Relaxed structures: C2/m TiO(001) on P63/mmc CuAlO2(11-20)

3 cells of TiO(001) on 1 of CuAlO2(11-20), with [1-10] along [1-100]; the film is strained by −0.2% and −3.5% in the plane and +1.1% along its normal. The learned potential PET-MAD placed the film on the substrate, for up to three pairs of terminations. DFT then relaxed up to 6 Å on each side of the interface, with the rest of the substrate held and the rest of the film rigid, and the same atoms of each slab alone.

The interface (26 Al, 26 Cu, 97 O and 45 Ti atoms), relaxed in r2SCAN+rVV10:
194
Lattice="4.9078 0 0 0 11.297 0 0 0 48" pbc="T T F"
O 3.458 0.955 6.678
Cu 3.478 2.82 6.748
O 3.457 4.684 6.683
O 1.452 6.603 6.68
O 1.451 10.332 6.685
Cu 1.434 8.467 6.751
Al 0 5.644 6.936
Al 0.001 11.294 6.937
Al 2.454 5.647 8.016
Al 2.454 11.295 8.015
O 0.875 0.986 8.169
Cu 0.852 2.822 8.22
O 0.873 4.658 8.172
O 4.035 6.635 8.169
Cu 4.055 8.471 8.22
O 4.035 10.308 8.17
O 3.286 0.959 9.547
O 3.285 4.687 9.549
O 1.622 6.607 9.548
O 1.622 10.338 9.548
Al 4.907 -0.001 9.613
Cu 3.289 2.823 9.558
Al 4.907 5.649 9.614
Cu 1.621 8.473 9.558
Al 2.454 0 10.963
O 0.822 0.966 10.996
Cu 0.823 2.824 10.996
O 0.821 4.681 10.997
Al 2.454 5.649 10.963
O 4.088 6.616 10.997
Cu 4.088 8.473 10.996
O 4.087 10.33 10.996
Al 0 0 12.406
O 3.272 0.963 12.406
Cu 3.272 2.824 12.406
O 3.272 4.686 12.406
Al 0 5.649 12.406
O 1.636 6.611 12.406
Cu 1.636 8.473 12.406
O 1.636 10.334 12.406
Al 2.454 0 13.823
O 0.818 0.963 13.823
Cu 0.818 2.824 13.823
O 0.818 4.686 13.823
Al 2.454 5.649 13.823
O 4.09 6.611 13.823
Cu 4.09 8.473 13.823
O 4.09 10.334 13.823
Al 0 0 15.24
O 3.272 0.963 15.24
Cu 3.272 2.824 15.24
O 3.272 4.686 15.24
Al 0 5.649 15.24
O 1.636 6.611 15.24
Cu 1.636 8.473 15.24
O 1.636 10.334 15.24
Al 2.454 0 16.657
O 0.818 0.963 16.657
Cu 0.818 2.824 16.657
O 0.818 4.686 16.657
Al 2.454 5.649 16.657
O 4.09 6.611 16.657
Cu 4.09 8.473 16.657
O 4.09 10.334 16.657
Al 0 0 18.073
O 3.272 0.963 18.073
Cu 3.272 2.824 18.073
O 3.272 4.686 18.073
Al 0 5.649 18.073
O 1.636 6.611 18.073
Cu 1.636 8.473 18.073
O 1.636 10.334 18.073
O 0.814 4.684 19.44
O 0.831 0.96 19.502
Cu 0.827 2.821 19.465
Al 2.438 5.638 19.486
O 4.073 6.599 19.535
Cu 4.084 8.457 19.515
O 4.101 10.32 19.493
Al 2.466 11.285 19.509
Cu 3.292 2.792 20.935
O 3.261 4.652 20.908
Al 4.887 5.562 20.929
O 1.595 6.614 20.949
Cu 1.631 8.468 20.929
O 1.657 10.319 20.901
Al 0.036 11.266 20.901
O 3.311 0.936 20.959
O 0.874 4.515 22.08
Cu 0.846 2.748 22.226
Al 2.351 5.556 22.275
O 4.102 10.277 22.328
Al 2.521 0.002 22.427
O 0.875 0.928 22.367
Cu 4.045 8.39 22.354
O 4.016 6.473 22.459
O 1.696 10.29 23.647
Al 0.081 11.146 23.659
O 3.459 0.984 23.903
Cu 3.857 2.865 23.924
O 1.767 5.902 23.915
Cu 1.115 8.536 23.97
Al 0.018 6.308 24.055
O 4.24 4.675 24.635
O 0.07 10.936 25.492
O 1.798 3.387 25.589
Ti 2.583 5.234 25.64
O 3.473 7.069 25.591
Ti 1.024 1.605 25.681
Ti 4.203 8.903 25.665
Ti 3.318 0.417 26.411
Ti 0.061 4.17 26.502
Ti 1.694 7.918 26.512
O 4.284 2.22 26.6
O 0.979 5.991 26.583
O 2.632 9.766 26.555
Ti 0.982 10.516 27.391
Ti 2.635 2.973 27.467
Ti 4.271 6.747 27.504
O 4.239 11.28 28.296
Ti 0.392 1.753 28.395
O 0.99 3.728 28.365
Ti 2.001 5.529 28.423
O 2.628 7.504 28.384
Ti 3.649 9.292 28.378
Ti 2.643 0.705 29.283
O 3.566 2.548 29.316
Ti 4.276 4.481 29.304
O 0.276 6.326 29.345
Ti 1.006 8.259 29.295
O 1.915 10.094 29.289
O 1.04 1.437 30.258
O 2.674 5.209 30.272
O 4.315 9.002 30.257
O 3.478 0.332 31.191
Ti 4.346 2.209 31.25
O 0.206 4.098 31.191
Ti 1.074 5.975 31.25
O 1.842 7.863 31.191
Ti 2.71 9.741 31.25
Ti 1.756 1.074 32.092
Ti 3.392 4.84 32.092
Ti 0.12 8.606 32.092
O 2.703 2.93 32.187
O 4.338 6.696 32.187
O 1.067 10.462 32.187
Ti 1.078 3.691 33.069
Ti 2.714 7.457 33.069
Ti 4.35 11.223 33.069
O 2.726 0.693 33.951
Ti 3.675 2.549 34.039
O 4.362 4.458 33.951
Ti 0.404 6.315 34.039
O 1.09 8.224 33.951
Ti 2.04 10.08 34.039
Ti 1.082 1.406 34.891
O 1.957 3.282 34.947
Ti 2.718 5.172 34.891
O 3.593 7.048 34.947
Ti 4.354 8.938 34.891
O 0.321 10.813 34.947
O 4.405 2.161 35.88
O 1.133 5.927 35.88
O 2.769 9.693 35.88
O 1.9 1.046 36.802
Ti 2.78 2.901 36.823
O 3.536 4.812 36.802
Ti 4.416 6.667 36.823
O 0.264 8.578 36.802
Ti 1.145 10.432 36.823
Ti 0.189 1.832 37.723
Ti 1.825 5.597 37.723
Ti 3.461 9.363 37.723
O 1.141 3.654 37.783
O 2.777 7.42 37.783
O 4.412 11.185 37.783
Ti 2.783 0.639 38.667
Ti 4.419 4.405 38.667
Ti 1.147 8.17 38.667
O 1.124 1.408 39.576
O 2.76 5.173 39.576
O 4.396 8.939 39.576
Ti 2.111 3.217 39.713
Ti 3.747 6.982 39.713
Ti 0.475 10.748 39.713
O 3.681 0.224 40.47
O 0.41 3.99 40.47
O 2.046 7.755 40.47
Ti 4.378 2.159 40.623
Ti 1.106 5.925 40.623
Ti 2.742 9.691 40.623
O 2.868 2.842 41.344
O 4.504 6.607 41.344
O 1.232 10.373 41.344

The strained slab of C2/m TiO(001) alone (45 O and 45 Ti atoms), relaxed in r2SCAN+rVV10:
90
Lattice="4.9078 0 0 0 11.297 0 0 0 30.24" pbc="T T F"
O 1.817 3.554 7.193
O 3.453 7.319 7.193
O 0.181 11.085 7.193
Ti 1.055 1.646 7.377
Ti 2.691 5.412 7.377
Ti 4.327 9.178 7.377
Ti 3.518 0.508 8.239
O 4.349 2.385 8.231
Ti 0.246 4.274 8.239
O 1.077 6.15 8.231
Ti 1.882 8.04 8.239
O 2.713 9.916 8.231
Ti 2.729 3.139 9.133
Ti 4.365 6.905 9.133
Ti 1.093 10.671 9.134
O 4.366 0.12 10.112
Ti 0.472 1.913 10.056
O 1.094 3.886 10.112
Ti 2.108 5.679 10.056
O 2.73 7.652 10.112
Ti 3.744 9.444 10.056
Ti 2.721 0.876 11.005
O 3.652 2.708 10.991
Ti 4.357 4.642 11.005
O 0.381 6.474 10.991
Ti 1.085 8.408 11.005
O 2.016 10.24 10.991
O 1.123 1.608 11.958
O 2.759 5.374 11.958
O 4.396 9.14 11.958
O 3.565 0.487 12.883
Ti 4.433 2.364 12.942
O 0.293 4.253 12.883
Ti 1.161 6.13 12.942
O 1.929 8.018 12.883
Ti 2.797 9.895 12.942
Ti 1.843 1.229 13.784
Ti 3.478 4.995 13.784
Ti 0.207 8.76 13.784
O 2.789 3.085 13.879
O 4.425 6.851 13.879
O 1.153 10.617 13.879
Ti 4.436 0.081 14.761
Ti 1.165 3.846 14.761
Ti 2.8 7.612 14.761
O 2.813 0.847 15.643
O 4.449 4.613 15.643
O 1.177 8.379 15.643
Ti 3.762 2.704 15.731
Ti 0.491 6.469 15.731
Ti 2.126 10.235 15.731
Ti 1.168 1.561 16.583
O 2.043 3.437 16.639
Ti 2.804 5.327 16.583
O 3.679 7.202 16.639
Ti 4.44 9.092 16.583
O 0.408 10.968 16.639
O 4.491 2.316 17.572
O 1.22 6.082 17.572
O 2.856 9.848 17.572
O 1.986 1.201 18.494
Ti 2.867 3.056 18.516
O 3.623 4.967 18.494
Ti 4.503 6.821 18.516
O 0.351 8.732 18.494
Ti 1.231 10.587 18.516
Ti 0.276 1.986 19.415
Ti 1.911 5.752 19.415
Ti 3.547 9.518 19.415
O 4.499 0.043 19.476
O 1.227 3.809 19.476
O 2.863 7.574 19.476
Ti 2.87 0.794 20.36
Ti 4.506 4.559 20.36
Ti 1.234 8.325 20.36
O 1.21 1.562 21.269
O 2.846 5.328 21.269
O 4.482 9.094 21.269
Ti 2.198 3.371 21.405
Ti 3.834 7.137 21.405
Ti 0.562 10.903 21.405
O 3.768 0.379 22.162
O 0.496 4.144 22.162
O 2.132 7.91 22.162
Ti 4.465 2.314 22.316
Ti 1.193 6.08 22.316
Ti 2.829 9.845 22.316
O 2.955 2.996 23.036
O 4.591 6.762 23.036
O 1.319 10.528 23.036

The interface (26 Al, 26 Cu, 97 O and 45 Ti atoms), relaxed in r2SCAN+rVV10:
194
Lattice="4.9078 0 0 0 11.297 0 0 0 48" pbc="T T F"
O 3.458 0.955 6.885
O 3.457 4.684 6.89
O 1.452 6.603 6.887
O 1.451 10.332 6.892
Cu 3.478 2.82 6.955
Cu 1.434 8.467 6.957
Al 0 5.644 7.143
Al 0.001 11.294 7.143
Al 2.454 5.647 8.223
Al 2.454 11.295 8.221
O 0.875 0.986 8.375
Cu 0.852 2.822 8.427
O 0.873 4.658 8.378
O 4.035 6.635 8.376
Cu 4.055 8.471 8.427
O 4.035 10.308 8.377
Al 4.907 -0.001 9.82
O 3.286 0.959 9.754
Cu 3.289 2.823 9.765
O 3.285 4.687 9.755
Al 4.907 5.649 9.821
O 1.622 6.607 9.755
Cu 1.621 8.473 9.765
O 1.622 10.338 9.755
Al 2.454 0 11.17
O 0.822 0.966 11.203
Cu 0.823 2.824 11.203
O 0.821 4.681 11.204
Al 2.454 5.649 11.17
O 4.088 6.616 11.204
Cu 4.088 8.473 11.203
O 4.087 10.33 11.203
Al 0 0 12.613
O 3.272 0.963 12.613
Cu 3.272 2.824 12.613
O 3.272 4.686 12.613
Al 0 5.649 12.613
O 1.636 6.611 12.613
Cu 1.636 8.473 12.613
O 1.636 10.334 12.613
Al 2.454 0 14.03
O 0.818 0.963 14.03
Cu 0.818 2.824 14.03
O 0.818 4.686 14.03
Al 2.454 5.649 14.03
O 4.09 6.611 14.03
Cu 4.09 8.473 14.03
O 4.09 10.334 14.03
Al 0 0 15.447
O 3.272 0.963 15.447
Cu 3.272 2.824 15.447
O 3.272 4.686 15.447
Al 0 5.649 15.447
O 1.636 6.611 15.447
Cu 1.636 8.473 15.447
O 1.636 10.334 15.447
Al 2.454 0 16.863
O 0.818 0.963 16.863
Cu 0.818 2.824 16.863
O 0.818 4.686 16.863
Al 2.454 5.649 16.863
O 4.09 6.611 16.863
Cu 4.09 8.473 16.863
O 4.09 10.334 16.863
Al 0 0 18.28
O 3.272 0.963 18.28
Cu 3.272 2.824 18.28
O 3.272 4.686 18.28
Al 0 5.649 18.28
O 1.636 6.611 18.28
Cu 1.636 8.473 18.28
O 1.636 10.334 18.28
O 0.848 0.972 19.68
Cu 0.82 2.834 19.704
O 0.79 4.686 19.72
Al 2.428 5.648 19.731
O 4.065 6.611 19.708
Cu 4.09 8.465 19.681
O 4.115 10.328 19.681
Al 2.481 11.296 19.685
Al 0.058 0.011 21.066
O 3.331 0.973 21.089
Cu 3.275 2.836 21.105
O 3.221 4.685 21.139
O 1.574 6.608 21.142
Cu 1.63 8.467 21.07
O 1.688 10.339 21.106
Al 4.852 5.644 21.167
Cu 4.039 8.465 22.42
Al 2.553 0.048 22.518
O 0.903 0.99 22.503
Cu 0.789 2.862 22.536
O 3.945 6.631 22.538
O 4.169 10.308 22.456
O 0.752 4.721 22.644
Al 2.362 5.617 22.658
Cu 1.539 8.606 23.617
Cu 3.273 2.778 23.785
Al 0.114 11.23 23.796
O 3.469 0.919 23.909
O 3.31 4.599 23.949
O 1.358 6.78 23.916
O 1.782 10.442 23.947
Al 4.679 5.807 24.052
O 3.558 6.788 25.228
O 1.332 2.448 25.32
O 4.596 10.369 25.323
Ti 2.874 11.109 25.669
Ti 1.777 7.195 25.847
Ti 4.749 3.324 25.928
O 0.601 5.271 25.899
O 2.316 9.116 26.232
O 3.838 1.513 26.322
Ti 0.545 9.854 26.937
Ti 2.133 2.357 27.031
Ti 3.879 6.131 26.975
O 1.576 0.339 27.125
O 3.25 4.115 27.067
O 0.127 7.875 27.105
Ti 1.569 4.902 27.85
Ti 4.824 1.11 28.022
Ti 3.293 8.684 27.97
O 4.881 5.65 28.794
O 1.614 9.413 28.805
O 3.194 1.895 28.851
Ti 4.255 3.672 28.868
Ti 1.001 7.448 28.907
Ti 2.575 11.213 28.939
Ti 1.607 2.649 29.822
O 2.522 4.479 29.793
Ti 3.261 6.376 29.776
O 4.175 8.228 29.825
Ti 4.894 10.151 29.772
O 0.866 0.711 29.852
O 0.015 3.358 30.746
O 1.651 7.124 30.746
O 3.287 10.89 30.746
Ti 1.696 0.346 31.738
O 2.464 2.235 31.679
Ti 3.332 4.112 31.738
O 4.1 6 31.679
Ti 0.06 7.877 31.738
O 0.828 9.766 31.679
Ti 0.742 2.977 32.58
Ti 2.378 6.742 32.58
Ti 4.014 10.508 32.58
O 0.053 1.067 32.675
O 1.689 4.833 32.675
O 3.325 8.599 32.675
Ti 3.336 1.828 33.558
Ti 0.064 5.594 33.558
Ti 1.7 9.36 33.558
O 1.712 2.595 34.44
O 3.348 6.361 34.44
O 0.076 10.126 34.44
Ti 1.026 0.686 34.527
Ti 2.662 4.452 34.527
Ti 4.298 8.217 34.527
O 4.215 1.419 35.436
Ti 0.068 3.309 35.38
O 0.943 5.185 35.436
Ti 1.704 7.074 35.38
O 2.579 8.95 35.436
Ti 3.34 10.84 35.38
O 1.742 0.301 36.364
O 3.378 4.066 36.364
O 0.106 7.832 36.364
Ti 0.127 1.037 37.305
O 0.888 2.947 37.284
Ti 1.762 4.803 37.305
O 2.524 6.713 37.284
Ti 3.398 8.568 37.305
O 4.16 10.479 37.284
O 3.36 1.81 38.188
Ti 4.107 3.724 38.239
O 0.088 5.575 38.188
Ti 0.835 7.489 38.239
O 1.724 9.341 38.188
Ti 2.471 11.255 38.239
Ti 1.732 2.549 39.198
Ti 3.368 6.314 39.198
Ti 0.096 10.08 39.198
Ti 4.177 1.429 40.033
Ti 0.906 5.195 40.033
Ti 2.542 8.961 40.033
O 0.119 3.301 40.131
O 1.755 7.067 40.131
O 3.391 10.832 40.131
Ti 1.771 0.275 40.925
Ti 3.407 4.041 40.925
Ti 0.135 7.806 40.925
O 2.593 2.15 41.113
O 4.229 5.916 41.113
O 0.957 9.681 41.113

The strained slab of C2/m TiO(001) alone (45 O and 45 Ti atoms), relaxed in r2SCAN+rVV10:
90
Lattice="4.9078 0 0 0 11.297 0 0 0 30.24" pbc="T T F"
O 1.351 2.778 7.257
O 2.987 6.544 7.257
O 4.623 10.309 7.257
Ti 4.715 3.464 7.881
Ti 1.443 7.23 7.882
Ti 3.079 10.995 7.881
O 3.814 1.615 8.062
O 0.542 5.381 8.062
O 2.178 9.146 8.062
Ti 2.114 2.391 8.875
Ti 3.75 6.156 8.875
Ti 0.477 9.922 8.875
O 1.551 0.394 9.028
O 3.187 4.16 9.028
O 4.822 7.926 9.028
Ti 4.785 1.17 9.879
Ti 1.513 4.936 9.879
Ti 3.149 8.702 9.879
O 3.147 1.928 10.732
O 4.783 5.694 10.732
O 1.511 9.459 10.732
Ti 4.199 3.704 10.805
Ti 0.927 7.47 10.805
Ti 2.563 11.236 10.805
O 0.832 0.733 11.733
Ti 1.548 2.659 11.729
O 2.468 4.498 11.733
Ti 3.184 6.425 11.729
O 4.104 8.264 11.733
Ti 4.82 10.191 11.729
O 4.862 3.392 12.668
O 1.59 7.158 12.668
O 3.226 10.924 12.668
O 2.403 2.268 13.601
O 4.039 6.034 13.601
O 0.767 9.8 13.601
Ti 1.635 0.38 13.66
Ti 3.271 4.146 13.66
Ti 4.907 7.911 13.66
Ti 0.681 3.011 14.502
Ti 2.317 6.776 14.502
Ti 3.953 10.542 14.502
O 4.899 1.101 14.597
O 1.628 4.867 14.597
O 3.264 8.633 14.597
Ti 3.275 1.862 15.479
Ti 0.003 5.628 15.479
Ti 1.639 9.393 15.479
Ti 0.965 0.72 16.449
O 1.651 2.629 16.361
Ti 2.601 4.486 16.449
O 3.287 6.395 16.361
Ti 4.237 8.251 16.449
O 0.015 10.16 16.361
Ti 0.007 3.343 17.301
Ti 1.643 7.108 17.301
Ti 3.279 10.874 17.301
O 4.154 1.453 17.357
O 0.882 5.219 17.357
O 2.518 8.984 17.357
O 1.681 0.335 18.286
O 3.317 4.101 18.286
O 0.045 7.866 18.286
Ti 0.066 1.071 19.226
O 0.827 2.981 19.205
Ti 1.701 4.837 19.226
O 2.463 6.747 19.205
Ti 3.337 8.602 19.226
O 4.099 10.513 19.205
O 3.299 1.844 20.11
O 0.027 5.609 20.11
O 1.663 9.375 20.11
Ti 4.046 3.758 20.16
Ti 0.774 7.524 20.16
Ti 2.41 11.289 20.16
Ti 1.671 2.583 21.119
Ti 3.307 6.348 21.119
Ti 0.035 10.114 21.119
Ti 4.116 1.463 21.954
Ti 0.845 5.229 21.954
Ti 2.481 8.995 21.954
O 0.058 3.335 22.052
O 1.694 7.101 22.052
O 3.33 10.866 22.052
Ti 1.71 0.309 22.846
Ti 3.346 4.075 22.846
Ti 0.074 7.84 22.846
O 2.532 2.184 23.035
O 4.168 5.95 23.035
O 0.896 9.716 23.035
